Relaxed point defects in Mg3ZnO4 (Pm-3m)

Each is one defect in a periodic cell, named by the atoms that it adds and removes. Nearby atoms may have rearranged, and its site needn't be the most stable one. Unless it was free, the lattice is the bulk crystal's, which may come from another functional.

O in place of one Zn atom (Mg36O49Zn11, charge +2), loosely relaxed in r2SCAN:
96
Lattice="4.2227 8.4454 4.2227 4.2227 4.2227 -8.4454 -4.2227 8.4454 -4.2227" pbc="T T T"
Mg 2.111 8.445 -10.556
O 2.094 10.564 -10.572
Mg 2.094 12.664 -10.57
O 2.113 14.775 -10.554
Mg -0.001 10.565 -10.481
O 0.004 12.651 -10.377
O 2.076 8.447 -8.45
Mg 2.107 14.762 -8.453
Mg 2.163 6.306 -8.448
O 4.225 6.434 -8.441
Zn 0.01 8.43 -8.437
O -0.01 10.536 -8.423
Mg 2.114 10.54 -8.44
Zn 4.226 12.645 -8.441
Zn -0.005 12.665 -8.396
O 2.12 12.652 -8.442
O 2.144 16.923 -8.446
Mg 2.13 4.222 -6.353
Mg 4.224 6.309 -6.383
Mg 2.115 8.434 -6.351
O 0.006 12.663 -6.372
O 4.223 16.916 -6.38
Mg 0.012 6.331 -6.34
O 2.118 6.32 -6.339
Mg -2.132 8.445 -6.315
O 0.004 8.434 -6.324
O 4.223 8.451 -6.293
O -2.118 10.543 -6.325
Mg -0.009 10.535 -6.328
Mg 4.213 10.543 -6.341
O 2.105 10.552 -6.329
Mg 2.116 12.66 -6.345
O 4.215 12.65 -6.338
Mg 0 14.774 -6.34
O 2.115 14.78 -6.346
Mg 4.228 14.763 -6.333
Mg 2.132 16.899 -6.348
O 0.011 14.754 -4.255
Mg 2.104 2.108 -4.209
Zn 0.008 4.208 -4.212
O 2.116 4.211 -4.216
Mg -2.037 6.342 -4.221
O 0.02 6.315 -4.23
Mg 2.116 6.313 -4.229
O 4.224 6.357 -4.215
O -1.94 8.429 -4.216
Zn 0.046 8.443 -4.225
O 2.074 8.441 -4.214
Zn 4.223 8.435 -4.234
Mg -2.163 10.533 -4.219
O 4.189 10.532 -4.213
O 0.005 10.579 -4.219
Mg 2.104 10.552 -4.221
Mg 6.255 10.572 -4.224
O 6.156 12.648 -4.225
Zn -0.012 12.658 -4.221
O 2.122 12.668 -4.221
Zn 4.169 12.677 -4.216
Mg 2.113 14.793 -4.236
O 4.21 14.781 -4.226
O 2.124 16.891 -4.243
Mg -0.002 14.797 -2.189
Mg -0.003 2.083 -2.058
O -0.005 4.224 -2.141
Mg 2.092 4.211 -2.104
Mg 0.003 6.317 -2.107
O 2.115 6.33 -2.116
O 0.001 8.429 -2.1
Mg 2.099 8.438 -2.105
O 4.224 8.446 -2.099
Mg -0.01 10.54 -2.113
O 2.099 10.557 -2.106
Mg 4.209 10.571 -2.109
O 6.344 10.566 -2.128
O -0.001 12.701 -2.076
Mg 2.098 12.677 -2.09
O 4.202 12.668 -2.102
O 2.094 14.79 -2.101
Zn 4.229 8.454 -0.054
Zn -0.007 4.211 -0.006
O 2.152 4.228 0.002
O 0.002 6.302 0.003
Mg 2.104 6.321 -0.009
O 2.108 8.428 -0.008
O -0.002 10.512 -0.002
Mg 2.112 10.539 0.007
O 4.22 10.56 -0.013
Zn -0.003 12.528 -0.002
O 2.069 12.693 0.001
O -0.004 14.982 -0.004
O 0.012 16.416 0.013
O 4.222 8.428 1.929
Mg 2.108 4.225 2.109
O 2.125 6.342 2.125
Mg 2.131 8.442 2.13
O 2.108 10.547 2.109

O in place of one Zn atom (Mg36O49Zn11, charge -2), loosely relaxed in r2SCAN:
96
Lattice="4.2227 8.4454 4.2227 4.2227 4.2227 -8.4454 -4.2227 8.4454 -4.2227" pbc="T T T"
Mg 0 10.656 -10.655
O 0.015 12.707 -10.404
Mg 2.157 6.31 -8.454
Zn -0.007 8.472 -8.46
O 2.098 8.467 -8.456
O 0.002 10.556 -8.45
Mg 2.101 10.57 -8.467
Mg 2.083 14.769 -8.453
Zn -0.005 12.672 -8.439
O 2.135 12.679 -8.433
Zn 4.227 12.652 -8.437
O 4.216 14.759 -8.444
Zn 4.199 16.74 -8.445
O 2.107 16.921 -8.444
O 3.72 19.774 -8.438
Mg 0.029 6.345 -6.36
Mg 4.222 6.289 -6.397
Mg 2.115 8.452 -6.353
Mg 4.203 10.57 -6.351
O 4.193 12.67 -6.354
O 2.121 6.355 -6.339
Mg -2.159 8.459 -6.285
O 0.023 8.458 -6.348
O 4.217 8.462 -6.316
O -2.103 10.568 -6.334
Mg -0.009 10.555 -6.34
O 2.103 10.569 -6.339
O 6.301 10.554 -6.34
O 0.003 12.677 -6.349
Mg 2.105 12.68 -6.343
O 2.106 14.794 -6.34
Mg 4.231 14.771 -6.308
Mg 2.121 16.918 -6.333
O 4.217 16.888 -6.337
Mg 6.4 12.672 -6.249
Mg 2.115 2.118 -4.229
Zn 0.025 4.204 -4.221
O 2.104 4.226 -4.208
O 0.068 6.33 -4.22
Mg 2.126 6.324 -4.235
Mg -1.928 6.397 -4.226
O 4.22 6.381 -4.199
O -1.965 8.448 -4.221
Zn 4.209 8.444 -4.23
Zn 0.025 8.473 -4.228
O 2.099 8.455 -4.219
Mg -2.169 10.502 -4.228
O 4.153 10.538 -4.218
O 0.015 10.594 -4.23
Mg 2.097 10.57 -4.22
Mg 6.157 10.617 -4.221
Zn -0.015 12.684 -4.208
O 2.108 12.686 -4.224
Zn 4.157 12.72 -4.212
O 6.103 12.745 -4.223
O 0.004 14.765 -4.226
Mg 2.1 14.818 -4.209
O 4.194 14.833 -4.228
O 2.124 16.909 -4.242
Mg -2.16 8.452 -2.164
Mg 6.402 12.678 -2.196
Mg 0.003 2.064 -2.061
O 0.009 4.241 -2.119
Mg 2.103 4.22 -2.103
Mg 0.024 6.343 -2.092
O 2.124 6.342 -2.102
Mg 4.223 6.344 -2.103
O -2.068 6.354 -2.103
O 0.017 8.454 -2.089
Mg 2.107 8.45 -2.103
O 4.214 8.456 -2.099
Mg -0.009 10.548 -2.131
O -2.108 10.57 -2.108
O 2.098 10.559 -2.106
Mg 4.202 10.583 -2.092
O 6.296 10.562 -2.105
O -0.007 12.658 -2.123
Mg 2.097 12.696 -2.077
O 4.201 12.681 -2.094
O 2.152 14.803 -2.128
Mg 0.004 14.879 -2.013
O 0.001 2.22 -0.002
Zn -0.004 4.216 -0.006
O 2.126 4.234 -0.001
O 0.003 6.317 0.003
Mg 2.122 6.343 0.019
O 2.09 8.443 -0.006
Zn 4.23 8.458 -0.004
Mg 2.139 10.537 0.02
O 4.231 10.569 -0.011
O 2.175 12.615 0.004
O 0.44 14.387 -0.01
O 4.235 8.473 1.961
Mg 2.108 4.236 2.103
O 2.108 10.563 2.11
Mg 2.111 12.682 2.094

O in place of one Zn atom (Mg36O49Zn11, charge -4), loosely relaxed in r2SCAN:
96
Lattice="4.2227 8.4454 4.2227 4.2227 4.2227 -8.4454 -4.2227 8.4454 -4.2227" pbc="T T T"
O 0.032 12.734 -10.43
O 2.105 8.511 -8.465
Mg 2.068 10.576 -8.501
Zn -0.02 12.625 -8.469
O 2.115 12.668 -8.451
Mg 2.076 14.741 -8.45
O 2.085 16.854 -8.451
Mg 2.119 6.47 -8.448
O -0.002 10.561 -8.361
Zn 4.265 12.64 -8.399
O 4.213 14.716 -8.443
Zn 4.204 16.664 -8.402
Mg 4.192 19.3 -6.947
Mg 4.215 6.302 -6.406
O 6.253 10.51 -6.355
Mg 4.203 10.598 -6.356
Mg 2.073 12.674 -6.356
O 4.108 12.658 -6.359
O 2.078 14.769 -6.352
O 2.129 6.409 -6.318
Mg -2.121 8.468 -6.309
O 0.03 8.476 -6.326
Mg 2.111 8.478 -6.346
O 4.215 8.464 -6.32
O -2.09 10.582 -6.322
Mg -0.01 10.564 -6.316
O 2.097 10.565 -6.326
O -0.003 12.677 -6.341
Mg 4.254 14.715 -6.258
O 4.209 16.787 -6.324
Mg 2.145 16.891 -6.323
Mg 6.659 12.624 -5.803
Mg 2.128 6.311 -4.254
O 7.582 11.622 -4.337
O 0.003 14.771 -4.285
O 2.108 16.93 -4.254
Zn 4.193 16.968 -4.281
Mg 2.145 19.003 -4.275
Zn 0.075 4.167 -4.235
O 2.115 4.22 -4.221
O 0.092 6.34 -4.225
Mg -1.882 6.414 -4.228
O 4.211 6.352 -4.217
Zn 4.193 8.416 -4.239
O -1.963 8.459 -4.218
Zn 0.03 8.47 -4.234
O 2.105 8.457 -4.221
Mg -2.169 10.504 -4.229
O 4.143 10.526 -4.22
Mg 6.135 10.468 -4.231
O 0.014 10.581 -4.228
Mg 2.088 10.57 -4.208
Zn -0.02 12.712 -4.165
O 2.06 12.682 -4.216
Zn 4.012 12.721 -4.198
Mg 2.061 14.845 -4.182
O 4.088 14.953 -4.216
O 5.807 13.099 -4.135
Mg 6.425 12.67 -2.348
Mg -2.133 8.455 -2.151
Mg 4.256 14.776 -2.178
Mg 0.027 2.09 -2.081
Mg 2.122 4.226 -2.099
O 0.046 4.251 -2.102
Mg 0.041 6.339 -2.092
O 2.126 6.334 -2.124
Mg 4.217 6.337 -2.121
O -2.024 6.381 -2.111
O 0.023 8.45 -2.097
Mg 2.118 8.44 -2.12
O 4.222 8.442 -2.143
Mg 0.007 10.53 -2.127
O 2.102 10.529 -2.126
O 6.298 10.538 -2.142
O -2.109 10.559 -2.113
Mg 4.203 10.582 -2.082
O -0.019 12.589 -2.138
Mg -2.096 12.673 -2.129
O 4.168 12.668 -2.07
O 2.174 14.818 -2.116
Mg 2.061 12.701 -1.957
Mg 0.029 14.949 -1.651
O 2.107 8.422 -0.081
O 0 2.248 -0.003
Zn 0.007 4.246 -0.016
O 2.129 4.237 -0.002
O 0.004 6.329 -0.004
Zn 4.221 8.425 -0.003
O 4.298 10.502 -0.021
O 2.359 12.398 0.036
O 0.665 14.118 -0.012
Mg 2.157 6.373 0.058
Mg 2.183 10.447 0.063
O 4.321 8.502 1.945
Mg 2.073 12.71 2.013
O 2.149 10.533 2.142

O in place of one Zn atom (Mg36O49Zn11, charge +1, atomic moments summing to 0.9 μB), loosely relaxed in r2SCAN:
96
Lattice="4.2227 8.4454 4.2227 4.2227 4.2227 -8.4454 -4.2227 8.4454 -4.2227" pbc="T T T"
Mg 2.089 12.657 -10.577
O 2.114 14.772 -10.553
Mg -0.002 10.574 -10.47
O 0.007 12.65 -10.388
O 2.089 8.449 -8.453
Mg 2.101 14.762 -8.454
Mg 2.159 6.297 -8.446
O 4.223 6.423 -8.443
Zn 0.008 8.43 -8.433
O -0.006 10.527 -8.416
Mg 2.112 10.545 -8.437
O 4.222 10.529 -8.444
Zn 4.225 12.643 -8.441
Zn -0.006 12.666 -8.4
O 2.124 12.656 -8.439
O 4.22 14.739 -8.447
O 2.147 16.927 -8.447
Mg 4.223 6.299 -6.382
O 0.005 12.662 -6.359
O 4.223 16.922 -6.386
Mg 0.012 6.333 -6.342
O 2.118 6.322 -6.337
Mg -2.137 8.445 -6.305
O 0.008 8.434 -6.326
Mg 2.116 8.432 -6.348
Mg 6.329 8.441 -6.338
O 4.225 8.452 -6.304
O -2.115 10.545 -6.327
Mg -0.007 10.535 -6.322
O 2.108 10.55 -6.328
Mg 4.212 10.549 -6.337
Mg 2.112 12.659 -6.34
O 4.21 12.656 -6.346
Mg 6.355 12.66 -6.31
Mg 0.001 14.776 -6.34
O 2.117 14.781 -6.347
Mg 4.228 14.767 -6.326
Mg 2.128 16.9 -6.345
O 0.007 14.753 -4.257
Mg 2.104 2.109 -4.21
Zn 0.011 4.208 -4.214
O 2.117 4.211 -4.215
O 0.029 6.304 -4.229
Mg 2.121 6.313 -4.229
Mg -2.025 6.354 -4.223
O 4.23 6.357 -4.213
O -1.941 8.433 -4.211
Zn 0.045 8.443 -4.227
O 2.087 8.441 -4.213
Zn 4.219 8.434 -4.234
Mg -2.16 10.522 -4.221
O 4.187 10.528 -4.215
O 0.008 10.582 -4.213
Mg 2.105 10.556 -4.221
Mg 6.245 10.585 -4.225
Zn -0.012 12.657 -4.225
O 2.116 12.674 -4.223
Zn 4.173 12.678 -4.214
O 6.16 12.656 -4.23
Mg 2.111 14.798 -4.235
O 4.207 14.796 -4.227
O 2.121 16.895 -4.244
Mg -0.003 14.806 -2.199
Mg -0.001 2.077 -2.062
O -0.009 4.226 -2.132
Mg 2.093 4.209 -2.105
O -2.126 6.33 -2.125
Mg 0.007 6.32 -2.11
O 2.116 6.327 -2.114
O 0.005 8.431 -2.093
Mg 2.103 8.436 -2.107
O 4.221 8.451 -2.101
Mg -0.009 10.54 -2.12
O 2.098 10.558 -2.104
Mg 4.209 10.576 -2.113
O 6.343 10.563 -2.13
O -0.003 12.704 -2.073
Mg 2.1 12.677 -2.096
O 4.2 12.672 -2.102
Mg 6.36 12.667 -2.14
O 2.091 14.787 -2.101
Zn -0.007 4.205 -0.007
O 2.138 4.231 0.004
Mg 2.106 6.327 -0.009
O 2.102 8.435 -0.009
Zn 4.23 8.455 -0.047
Mg 2.118 10.543 0.007
O 4.218 10.571 -0.016
Zn -0.004 12.531 -0.004
O 2.062 12.699 0
O -0.003 14.949 -0.002
O 0.007 16.383 0.007
O 4.217 8.433 1.938
O 2.122 6.332 2.123
O 2.106 10.545 2.107
Mg 2.111 12.66 2.112

O in place of one Zn atom (Mg36O49Zn11, charge -1, atomic moments summing to 0.9 μB), loosely relaxed in r2SCAN:
96
Lattice="4.2227 8.4454 4.2227 4.2227 4.2227 -8.4454 -4.2227 8.4454 -4.2227" pbc="T T T"
Mg 0.014 10.617 -10.566
O 2.115 14.79 -10.551
O 0.007 12.675 -10.399
Mg 2.152 6.314 -8.452
O 2.098 8.464 -8.451
Mg 2.112 10.561 -8.455
Mg 2.092 14.772 -8.453
O 3.763 19.904 -8.472
O 4.221 6.437 -8.445
Zn -0.004 8.461 -8.45
O -0.001 10.549 -8.438
Zn -0.002 12.678 -8.427
O 2.124 12.673 -8.439
O 4.218 14.764 -8.445
Zn 4.209 16.759 -8.446
O 2.116 16.928 -8.447
Mg 0.025 6.344 -6.355
Mg 4.223 6.293 -6.396
O 0.003 12.672 -6.36
O 4.196 12.67 -6.366
O 2.122 6.343 -6.336
Mg 2.118 8.443 -6.349
Mg -2.148 8.451 -6.278
O 0.021 8.453 -6.344
O 4.221 8.461 -6.312
Mg -0.008 10.546 -6.331
O -2.109 10.557 -6.331
O 2.105 10.563 -6.337
Mg 4.206 10.565 -6.347
O 6.32 10.56 -6.33
Mg 2.109 12.674 -6.345
Mg 6.374 12.678 -6.265
O 2.107 14.791 -6.342
Mg 4.229 14.776 -6.314
Mg 2.127 16.913 -6.343
O 4.223 16.902 -6.339
Mg 2.112 2.117 -4.221
Zn 0.02 4.206 -4.216
O 2.112 4.219 -4.211
O 0.061 6.32 -4.219
Mg 2.124 6.324 -4.233
Mg -1.942 6.392 -4.219
O 4.224 6.369 -4.207
O -1.964 8.444 -4.215
Zn 4.214 8.448 -4.234
Zn 0.024 8.468 -4.226
O 2.099 8.451 -4.215
Mg -2.168 10.5 -4.222
O 4.166 10.54 -4.218
O 0.016 10.593 -4.225
Mg 2.101 10.565 -4.221
Mg 6.182 10.638 -4.227
Zn -0.014 12.671 -4.216
O 2.111 12.685 -4.228
Zn 4.147 12.72 -4.216
O 6.085 12.754 -4.224
O 0.004 14.765 -4.236
Mg 2.104 14.815 -4.219
O 4.187 14.841 -4.229
O 2.11 16.909 -4.24
Mg -2.148 8.45 -2.161
Mg 6.379 12.676 -2.183
Mg -0.001 2.071 -2.054
Mg -2.105 4.234 -2.119
O 0.007 4.235 -2.123
Mg 2.099 4.214 -2.1
O -2.078 6.349 -2.1
Mg 0.022 6.336 -2.093
O 2.124 6.337 -2.105
Mg 4.222 6.342 -2.108
O 0.019 8.449 -2.081
Mg 2.106 8.448 -2.106
O 4.22 8.456 -2.096
Mg -0.006 10.549 -2.126
O 2.102 10.559 -2.106
Mg 4.207 10.585 -2.103
O 6.324 10.562 -2.124
O -0.001 12.675 -2.121
Mg 2.101 12.689 -2.082
O 4.198 12.678 -2.087
Mg 0.009 14.837 -2.101
O 2.136 14.796 -2.122
Zn -0.003 4.215 -0.006
O 2.13 4.235 0
O 0.006 6.317 0.006
Mg 2.116 6.339 0.011
Zn 0.003 8.433 0.004
O 2.102 8.443 -0.004
Zn 4.229 8.462 -0.022
Mg 2.131 10.545 0.015
O 4.232 10.562 -0.01
O 2.146 12.639 0.006
O 0.375 14.475 0.001
O 4.222 8.449 1.954
Mg 2.106 4.234 2.105
O 2.108 10.565 2.106

O in place of one Zn atom (Mg36O49Zn11, charge -3, atomic moments summing to 0.9 μB), loosely relaxed in r2SCAN:
96
Lattice="4.2227 8.4454 4.2227 4.2227 4.2227 -8.4454 -4.2227 8.4454 -4.2227" pbc="T T T"
O 0.034 12.724 -10.388
Mg 2.137 6.386 -8.454
Zn -0.015 8.488 -8.473
O 2.106 8.48 -8.457
Mg 2.083 10.569 -8.481
Mg 2.087 14.758 -8.451
O 0 10.555 -8.415
Zn -0.012 12.645 -8.44
Zn 4.238 12.648 -8.427
O 2.135 12.671 -8.436
O 4.222 14.746 -8.443
Zn 4.238 16.709 -8.428
O 2.088 16.878 -8.444
Mg 4.222 19.168 -6.644
Mg 4.227 6.295 -6.396
O 4.17 12.662 -6.365
O 2.127 6.376 -6.332
Mg -2.146 8.461 -6.291
O 0.024 8.46 -6.34
Mg 2.115 8.461 -6.348
O 4.222 8.463 -6.315
O 6.304 10.538 -6.331
O -2.094 10.572 -6.329
Mg -0.005 10.552 -6.328
O 2.108 10.567 -6.333
Mg 4.213 10.577 -6.346
O 0.002 12.672 -6.345
Mg 2.097 12.675 -6.349
Mg 4.24 14.749 -6.288
O 2.099 14.779 -6.342
O 4.222 16.838 -6.313
Mg 2.144 16.903 -6.332
Mg 6.467 12.662 -6.126
O 0.002 14.765 -4.251
Mg 2.132 19.006 -4.251
Zn 0.051 4.189 -4.238
O 2.109 4.222 -4.211
O 0.063 6.329 -4.226
Mg 2.127 6.313 -4.245
Mg -1.969 6.366 -4.226
O 4.218 6.366 -4.2
O -1.968 8.447 -4.222
O 2.102 8.448 -4.219
Zn 4.211 8.429 -4.226
Zn 0.017 8.453 -4.233
Mg -2.169 10.498 -4.227
O 4.168 10.526 -4.219
Mg 6.197 10.534 -4.222
O 0.018 10.576 -4.232
Mg 2.098 10.557 -4.217
O 7.698 11.705 -4.236
Zn -0.017 12.692 -4.186
O 2.09 12.674 -4.222
Zn 4.077 12.721 -4.206
O 5.945 12.921 -4.215
Mg 2.076 14.828 -4.194
O 4.142 14.878 -4.219
O 2.121 16.915 -4.248
Mg 6.431 12.679 -2.287
Mg -2.149 8.447 -2.162
Mg 0.017 2.073 -2.068
O 0.024 4.241 -2.112
Mg 2.109 4.22 -2.1
Mg 0.027 6.336 -2.102
O 2.125 6.338 -2.108
Mg 4.224 6.338 -2.109
O -2.054 6.355 -2.106
O 0.021 8.446 -2.092
Mg 2.113 8.441 -2.106
O 4.219 8.448 -2.108
Mg 0.002 10.533 -2.131
O 2.109 10.539 -2.115
O -2.103 10.558 -2.11
Mg 4.216 10.583 -2.096
O 6.311 10.552 -2.126
O -0.005 12.604 -2.143
Mg -2.092 12.668 -2.116
O 4.186 12.674 -2.093
O 2.153 14.804 -2.119
Mg 4.247 14.781 -2.147
Mg 2.079 12.693 -2.044
Mg 0.006 14.937 -1.824
O 0 2.236 -0.002
Zn 0.007 4.23 -0.006
O 2.129 4.235 0.001
O 0.007 6.319 0.002
Mg 2.144 6.353 0.038
O 2.096 8.435 -0.014
Zn 4.234 8.442 -0.013
Mg 2.166 10.508 0.03
O 4.262 10.545 -0.022
O 2.262 12.536 0.01
O 0.438 14.283 -0.011
O 4.266 8.493 1.938
O 2.128 10.562 2.115
Mg 2.103 12.687 2.069

Mg in place of one O atom (Mg37O47Zn12, charge +2), loosely relaxed in r2SCAN:
96
Lattice="4.2227 8.4454 4.2227 4.2227 4.2227 -8.4454 -4.2227 8.4454 -4.2227" pbc="T T T"
Mg 0.031 10.561 -10.573
O 0.022 12.677 -10.523
Mg 2.145 12.671 -10.462
Zn 0.073 8.471 -8.544
O 0.011 10.559 -8.467
O 2.134 16.909 -8.455
O 2.134 8.448 -8.443
Mg 2.13 10.557 -8.429
Zn 0.014 12.687 -8.415
O 2.108 12.661 -8.433
Zn 4.233 12.659 -8.43
Mg 2.117 14.781 -8.438
Zn 3.795 4.531 -8.147
Mg -1.868 8.629 -6.738
O 2.12 6.317 -6.355
O 0.047 8.465 -6.398
O -2.074 10.571 -6.368
O 2.116 14.778 -6.355
Mg 4.211 14.76 -6.353
Mg 2.113 16.894 -6.391
O 4.257 16.892 -6.376
Mg 0.004 6.354 -6.314
Mg 4.244 6.405 -6.268
Mg 2.109 8.462 -6.308
O 4.228 8.462 -6.327
Mg 6.332 8.452 -6.319
Mg 0.053 10.597 -6.33
O 2.118 10.572 -6.331
Mg 4.216 10.567 -6.322
O 0.01 12.681 -6.33
Mg 2.118 12.674 -6.338
O 4.216 12.669 -6.329
Mg 6.309 12.662 -6.337
O 6.351 14.74 -6.297
Mg 6.364 16.801 -6.284
O 2.127 16.909 -4.371
Mg 2.111 14.782 -4.282
O 2.134 4.224 -4.224
O 0.05 6.269 -4.206
O 4.226 6.348 -4.22
Mg 2.111 6.361 -4.212
Zn -0.255 8.447 -4.221
O 2.063 8.436 -4.234
Zn 4.189 8.461 -4.222
Mg 2.088 10.521 -4.224
Mg 6.303 10.549 -4.227
O -0.005 10.575 -4.224
O 4.206 10.558 -4.223
Mg -2.078 10.653 -4.213
Zn 0.009 12.67 -4.232
O 2.099 12.691 -4.199
Zn 4.152 12.663 -4.217
O 6.202 12.671 -4.218
O 0.024 14.798 -4.217
O 4.183 14.807 -4.213
Mg 6.23 14.856 -4.214
Mg -1.864 5.925 -4.043
O 6.349 10.593 -2.151
Mg -0.057 14.705 -2.182
Mg 0.031 2.097 -2.107
O 0.015 4.202 -2.11
Mg 2.132 4.241 -2.112
O -2.074 6.294 -2.101
Mg 0.055 6.338 -2.073
O 2.127 6.333 -2.1
Mg 4.229 6.346 -2.124
O -0.003 8.432 -2.094
Mg 2.094 8.438 -2.144
O 4.22 8.446 -2.141
Mg 0.008 10.537 -2.111
O 2.109 10.529 -2.119
Mg 4.204 10.534 -2.134
O -2.107 10.557 -2.113
Mg 2.106 12.601 -2.114
O 0.016 12.669 -2.098
O 4.181 12.675 -2.083
Mg 6.231 12.676 -2.039
O 2.108 14.887 -2.002
Mg 1.305 16.197 -0.687
Zn 4.222 8.439 -0.053
Mg 6.364 10.607 -0.09
O 0.024 2.156 0.012
O 2.123 4.248 0.009
Zn 0.013 4.258 0.014
O 0.016 6.336 0.012
Mg 2.118 6.345 -0.004
O 2.142 8.435 0.019
O 0 10.529 -0.002
Mg 2.115 10.498 -0.004
O 4.257 10.514 0.001
O 2.126 12.516 0.016
Zn -0.006 12.626 -0.009
Zn 4.297 12.569 0.021
O 0.095 14.839 -0.003
O 2.126 6.347 2.126
O 4.317 8.444 2.184

Mg in place of one O atom (Mg37O47Zn12, charge +4), loosely relaxed in r2SCAN:
96
Lattice="4.2227 8.4454 4.2227 4.2227 4.2227 -8.4454 -4.2227 8.4454 -4.2227" pbc="T T T"
O 2.071 10.543 -10.578
O 0.001 12.634 -10.578
Mg 2.03 12.582 -10.34
O 2.132 16.852 -8.505
O 4.042 6.265 -8.443
O 2.036 8.455 -8.407
Zn 4.058 8.649 -8.448
O -0.03 10.503 -8.38
Mg 2.059 10.555 -8.399
Zn 0.016 12.606 -8.407
O 2.107 12.659 -8.405
Zn 4.218 12.685 -8.36
Mg 2.122 14.76 -8.361
Mg 4.194 6.286 -6.367
O 4.29 8.41 -6.431
O 4.211 16.876 -6.386
Mg 4.195 18.974 -6.357
O 2.064 6.342 -6.262
Mg 2.217 8.449 -6.337
O 2.122 10.528 -6.338
Mg 0.03 10.612 -6.278
Mg 4.232 10.597 -6.316
O 6.329 10.611 -6.328
O -0.019 12.697 -6.348
Mg 2.113 12.672 -6.295
O 4.208 12.681 -6.311
Mg 6.297 12.672 -6.321
Mg 0.04 14.793 -6.32
O 2.122 14.783 -6.327
Mg 4.203 14.765 -6.32
O 6.28 14.751 -6.338
Mg 6.298 16.825 -6.341
Mg 2.115 16.884 -6.35
O -2.126 10.437 -6.025
O -0.263 8.467 -5.884
O 4.317 6.291 -4.289
O 2.319 8.468 -4.253
Zn 4.205 16.887 -4.318
Mg 2.112 18.979 -4.276
O 2.138 4.145 -4.191
O -0.116 6.102 -4.204
Mg 2.336 6.143 -4.235
Zn 0.589 7.83 -4.235
Zn 4.321 8.44 -4.235
Mg -1.051 9.39 -4.169
O 4.244 10.535 -4.239
Mg 2.169 10.589 -4.227
Mg 6.314 10.565 -4.225
O 0.166 10.759 -4.222
Zn 0.017 12.743 -4.217
O 2.15 12.707 -4.212
Zn 4.205 12.652 -4.213
O 6.269 12.67 -4.2
Zn 8.26 12.658 -4.221
O 0.011 14.822 -4.221
Mg 2.115 14.766 -4.241
O 4.198 14.845 -4.162
Mg 6.246 14.776 -4.198
O 2.138 16.905 -4.249
O -0.21 8.436 -2.522
O -2.106 10.327 -2.545
Mg 2.024 16.837 -2.315
O 2.092 6.385 -2.197
Mg 2.119 4.306 -2.114
Mg -0.05 6.287 -2.123
O 4.265 8.432 -2.115
Mg 2.216 8.465 -2.127
O 2.119 10.518 -2.117
Mg 4.231 10.532 -2.134
O 6.341 10.538 -2.129
Mg 0.049 10.618 -2.149
Mg 2.105 12.624 -2.133
O 4.208 12.621 -2.103
Mg 6.288 12.626 -2.113
O -0.026 12.688 -2.091
Mg 4.16 14.689 -2.101
Mg -0.013 14.791 -2.11
O 2.08 14.793 -2.063
O -0.001 4.172 -2.027
O -0.044 6.435 -0.052
O -0.06 10.481 -0.09
Mg 1.597 2.675 -0.034
O 2.094 4.448 -0.018
Mg 2.108 6.421 -0.016
Zn 4.205 8.44 -0.033
O 2.077 8.45 -0.044
Mg 2.084 10.513 -0.016
O 4.248 10.511 0.04
O 2.07 12.549 -0.001
Zn 4.221 12.544 0.003
Zn -0.021 12.622 -0.02
Mg 2.056 14.501 -0.004
O 0.04 14.847 -0.001
Mg 2.136 4.36 2.095
Mg 4.13 10.513 2.116
O 4.234 8.441 2.159

Mg in place of one O atom (Mg37O47Zn12, charge -2), loosely relaxed in r2SCAN:
96
Lattice="4.2227 8.4454 4.2227 4.2227 4.2227 -8.4454 -4.2227 8.4454 -4.2227" pbc="T T T"
O 2.031 10.457 -10.491
O -0.35 12.481 -10.216
Mg 1.503 12.258 -9.953
Zn 4.201 8.51 -8.459
Mg 2.148 14.725 -8.459
O 2.105 8.424 -8.435
O -0.06 10.462 -8.403
O 4.206 10.567 -8.443
O 2.111 16.912 -8.446
Zn 4.237 16.953 -8.424
O 4.217 18.995 -8.434
Mg 2.102 10.446 -8.297
Zn -0.227 12.672 -8.221
O 1.757 12.47 -8.093
Mg 4.245 6.275 -6.37
O 0.092 8.44 -6.428
Mg 2.193 8.415 -6.36
O 4.257 8.465 -6.354
O -2.142 10.62 -6.407
Mg 4.23 14.759 -6.351
O 2.126 6.331 -6.342
O 2.121 10.506 -6.256
Mg -0.006 10.558 -6.315
Mg 4.242 10.6 -6.341
O 4.216 12.678 -6.325
Mg 0.005 14.781 -6.318
O 2.105 14.769 -6.333
Mg 2.076 16.858 -6.347
O 4.18 16.865 -6.311
Mg 6.322 16.887 -6.326
Mg 4.067 18.891 -6.328
O -0.099 12.682 -6.206
Mg 2.115 12.655 -6.227
O -1.802 8.507 -4.536
Mg -2.263 10.778 -4.451
Zn 0.217 8.373 -4.437
O 0.016 6.319 -4.253
O 2.246 8.437 -4.291
Zn 4.284 8.44 -4.265
Zn 4.246 12.672 -4.251
Zn -0.044 4.256 -4.204
O 1.989 4.254 -4.157
Mg 2.132 6.344 -4.231
O 4.241 6.342 -4.223
Mg -2.099 6.432 -4.209
O 0 10.603 -4.194
Mg 2.142 10.552 -4.211
O 4.237 10.569 -4.226
Mg 6.339 10.599 -4.239
Zn -0.029 12.69 -4.173
O 2.122 12.68 -4.199
O 6.33 12.681 -4.218
O 0.005 14.801 -4.219
Mg 2.108 14.786 -4.229
O 4.223 14.779 -4.238
Mg 6.349 14.764 -4.242
O 2.084 16.882 -4.248
Zn 4.223 16.87 -4.248
Zn -3.982 8.521 -3.992
Mg -1.383 9.303 -2.818
O 0.322 8.483 -2.435
Mg 2.115 16.911 -2.214
O -0.036 4.278 -2.122
Mg 2.026 4.312 -2.105
Mg -0.028 6.428 -2.124
O 2.13 6.36 -2.124
Mg 2.218 8.449 -2.122
O 4.239 8.436 -2.117
O 6.256 10.503 -2.117
O 2.201 10.621 -2.108
Mg 4.231 10.56 -2.122
Mg -2.092 12.676 -2.136
O 4.221 12.693 -2.129
Mg 6.231 12.671 -2.118
O 0.084 12.786 -2.118
Mg 2.178 12.757 -2.108
O 2.137 14.813 -2.141
Mg 4.233 14.792 -2.145
Mg 0.011 14.852 -2.093
Mg 0.246 10.794 -1.97
Zn -0.239 8.521 -0.256
O -0.064 2.258 -0.108
O 2.086 4.332 -0.036
Mg 2.088 6.406 -0.003
O 2.128 8.474 -0.015
Zn 4.208 8.45 0.012
Mg 2.147 10.558 0.03
O 4.212 10.569 -0.007
Mg 6.298 10.566 -0.015
O 2.142 12.723 -0.005
O 0.117 10.725 0.063
O 2.121 6.357 2.106
Mg 2.111 8.461 2.109
O 4.233 8.474 2.108
O 2.11 10.569 2.105
Mg 4.181 10.561 2.078
